Relaxed point defects in Fe2CoSn (F-43m)

Each is one defect in a periodic cell, named by the atoms that it adds and removes. Nearby atoms may have rearranged, and its site needn't be the most stable one. Unless it was free, the lattice is the bulk crystal's, which may come from another functional.

Hf in place of one Fe atom (Co16Fe31HfSn16, net moment 97.6 μB), relaxed in r2SCAN:
64
Lattice="-5.9715 5.9715 -5.9715 5.9715 5.9715 -5.9715 5.9715 -5.9715 -5.9715" pbc="T T T"
Co 5.944 5.942 -14.896
Fe 4.485 1.497 -13.437
Sn 7.469 1.494 -13.435
Fe 1.499 4.483 -13.437
Sn 4.484 4.482 -13.435
Sn 1.496 7.467 -13.435
Fe 3.03 3.027 -11.981
Co 5.986 2.993 -11.947
Co 2.994 5.984 -11.947
Fe -1.491 10.45 -10.45
Fe 4.485 -1.494 -10.447
Sn 7.469 -1.492 -10.449
Hf 1.497 1.495 -10.449
Sn 4.506 1.495 -10.449
Fe 7.467 1.495 -10.449
Sn 10.43 1.495 -10.449
Fe -1.492 4.483 -10.447
Sn 1.497 4.505 -10.449
Fe 4.485 4.484 -10.45
Sn -1.49 7.467 -10.449
Fe 1.496 7.466 -10.449
Sn 1.497 10.429 -10.449
Co 5.986 -0.003 -8.951
Fe 8.953 -0.001 -8.953
Fe 5.982 2.991 -8.953
Co -0.001 5.984 -8.952
Fe 2.993 5.98 -8.953
Co 5.971 5.97 -8.966
Fe 0 8.952 -8.953
Fe 3.03 -0.037 -8.916
Fe -0.035 3.028 -8.916
Co 3.022 3.02 -8.924
Fe 1.499 -1.493 -7.461
Sn 4.484 -1.491 -7.462
Fe -1.492 1.497 -7.461
Fe 4.485 1.494 -7.46
Fe -4.476 4.478 -7.465
Sn -1.489 4.482 -7.462
Fe 1.496 4.484 -7.46
Sn 4.483 4.481 -7.463
Sn 1.497 1.495 -7.439
Fe 2.982 -2.98 -5.974
Co 5.943 -2.952 -6.002
Fe 0.001 -0.001 -5.962
Co 2.994 -0.003 -5.96
Fe 5.972 0.01 -5.973
Fe -2.979 2.98 -5.974
Co -0.001 2.992 -5.96
Fe 2.993 2.991 -5.963
Co 5.971 2.978 -5.974
Co -2.95 5.942 -6.002
Fe 5.936 5.935 -6.009
Fe 0.011 5.971 -5.973
Co 2.979 5.969 -5.974
Sn 1.496 -1.491 -4.477
Sn -1.49 1.495 -4.477
Fe 1.496 1.495 -4.477
Co 2.979 -2.979 -2.98
Fe 2.993 -0.001 -2.992
Co -2.978 2.978 -2.98
Fe 0 2.991 -2.992
Co 2.994 2.993 -2.995
Fe -1.491 1.494 -1.494
Sn 1.497 1.495 -1.515

Hf in place of one Co atom (Co15Fe32HfSn16, net moment 99.5 μB), relaxed in r2SCAN:
64
Lattice="-5.9715 5.9715 -5.9715 5.9715 5.9715 -5.9715 5.9715 -5.9715 -5.9715" pbc="T T T"
Fe 4.488 4.487 -16.41
Co 2.99 2.988 -14.927
Fe 5.975 2.988 -14.928
Co 5.951 5.949 -14.943
Fe 2.99 5.974 -14.928
Sn 1.512 1.511 -13.434
Sn 4.467 4.465 -13.433
Fe 7.463 4.47 -13.429
Fe 4.473 7.462 -13.429
Co 6 3.003 -11.966
Co 3.005 5.999 -11.967
Fe 0.044 0.042 -11.901
Co 8.945 0.027 -11.916
Fe 2.99 2.988 -11.875
Fe 5.936 5.934 -11.902
Co 0.028 8.943 -11.917
Sn 4.591 1.386 -10.558
Sn 1.389 4.589 -10.558
Fe 1.45 1.448 -10.496
Fe 7.478 1.49 -10.454
Fe 4.53 4.529 -10.497
Fe 1.491 7.477 -10.454
Sn 1.512 -1.49 -10.433
Sn -1.487 1.511 -10.433
Sn 7.466 4.464 -10.432
Sn 4.466 7.465 -10.433
Co 2.99 -2.983 -8.956
Fe 5.975 -2.984 -8.956
Fe 2.99 0.07 -8.956
Co -2.981 2.988 -8.956
Fe 0.073 2.988 -8.956
Hf 2.99 2.988 -8.955
Fe 5.905 2.988 -8.956
Fe 2.99 5.905 -8.956
Fe -2.982 5.973 -8.956
Co 6 -0.022 -8.941
Co -0.02 5.999 -8.941
Fe 4.488 -4.466 -7.457
Sn 4.467 -1.489 -7.479
Fe 7.463 -1.485 -7.473
Sn 7.466 1.512 -7.48
Fe -4.465 4.486 -7.457
Sn -1.487 4.465 -7.479
Fe -1.483 7.461 -7.473
Sn 1.513 7.465 -7.479
Sn 1.389 1.386 -7.355
Fe 4.53 1.447 -7.415
Fe 1.45 4.529 -7.415
Sn 4.591 4.59 -7.353
Fe 2.99 -2.984 -5.97
Co 5.951 -2.999 -5.995
Fe 5.936 0.042 -6.01
Fe -2.982 2.988 -5.971
Fe 2.99 2.988 -6.039
Co -2.997 5.949 -5.995
Fe 0.044 5.934 -6.01
Co 3.005 -0.023 -5.944
Co -0.02 3.003 -5.945
Fe 4.473 -1.486 -4.482
Fe 1.491 1.489 -4.467
Sn 4.466 1.511 -4.478
Fe -1.483 4.471 -4.483
Sn 1.513 4.464 -4.478
Co 0.028 0.026 -3

Hf in place of one Sn atom (Co16Fe32HfSn15, net moment 101.8 μB), relaxed in r2SCAN:
64
Lattice="-5.9715 5.9715 -5.9715 5.9715 5.9715 -5.9715 5.9715 -5.9715 -5.9715" pbc="T T T"
Fe 4.483 4.481 -16.405
Fe 5.978 2.985 -14.924
Fe 2.987 5.976 -14.924
Fe 4.482 1.495 -13.435
Sn 7.469 1.493 -13.431
Fe 1.497 4.48 -13.435
Sn 4.482 4.481 -13.435
Sn 1.495 7.467 -13.431
Co 2.987 0.002 -11.942
Fe 5.97 0.005 -11.939
Co 0.004 2.986 -11.942
Fe 2.987 2.986 -11.945
Co 5.974 2.988 -11.939
Fe 0.007 5.968 -11.939
Co 2.99 5.972 -11.939
Sn 7.469 -1.487 -10.451
Fe 4.483 4.481 -10.464
Sn -1.486 7.467 -10.45
Fe 4.482 -1.491 -10.449
Fe 1.498 1.496 -10.448
Sn 4.479 1.497 -10.447
Fe 7.468 1.495 -10.449
Fe -1.489 4.48 -10.449
Sn 1.498 4.477 -10.446
Fe 1.497 7.466 -10.449
Fe 5.978 -2.98 -8.959
Co 0.004 0.002 -8.958
Fe 2.987 -0.002 -8.958
Co 5.974 0.004 -8.955
Co -2.986 2.988 -8.956
Fe -0.001 2.985 -8.958
Fe -2.979 5.977 -8.959
Co 0.006 5.972 -8.955
Co 5.97 5.968 -8.95
Co -2.981 8.96 -8.959
Co 2.998 2.996 -8.947
Fe 5.97 2.995 -8.949
Fe 2.998 5.967 -8.948
Fe 4.483 -4.461 -7.463
Fe 1.497 -1.491 -7.463
Sn 4.482 -1.492 -7.463
Fe -1.49 1.495 -7.464
Sn 1.499 1.497 -7.466
Fe 4.483 1.48 -7.463
Fe -4.459 4.481 -7.463
Sn -1.49 4.481 -7.463
Fe 1.482 4.481 -7.463
Hf 4.485 4.482 -7.462
Sn -4.476 7.466 -7.466
Fe 2.987 -2.981 -5.967
Fe 0.007 0.005 -5.975
Co 2.99 0.005 -5.972
Fe -2.979 2.985 -5.967
Co 0.006 2.989 -5.972
Fe 2.998 2.996 -5.977
Co 5.969 2.994 -5.976
Co 2.996 5.967 -5.977
Fe 5.971 5.969 -5.976
Sn 4.48 -4.478 -4.479
Sn 1.495 -1.487 -4.477
Sn -1.486 1.494 -4.477
Fe 1.497 1.495 -4.478
Sn -4.476 4.478 -4.478
Co -2.982 2.984 -2.984
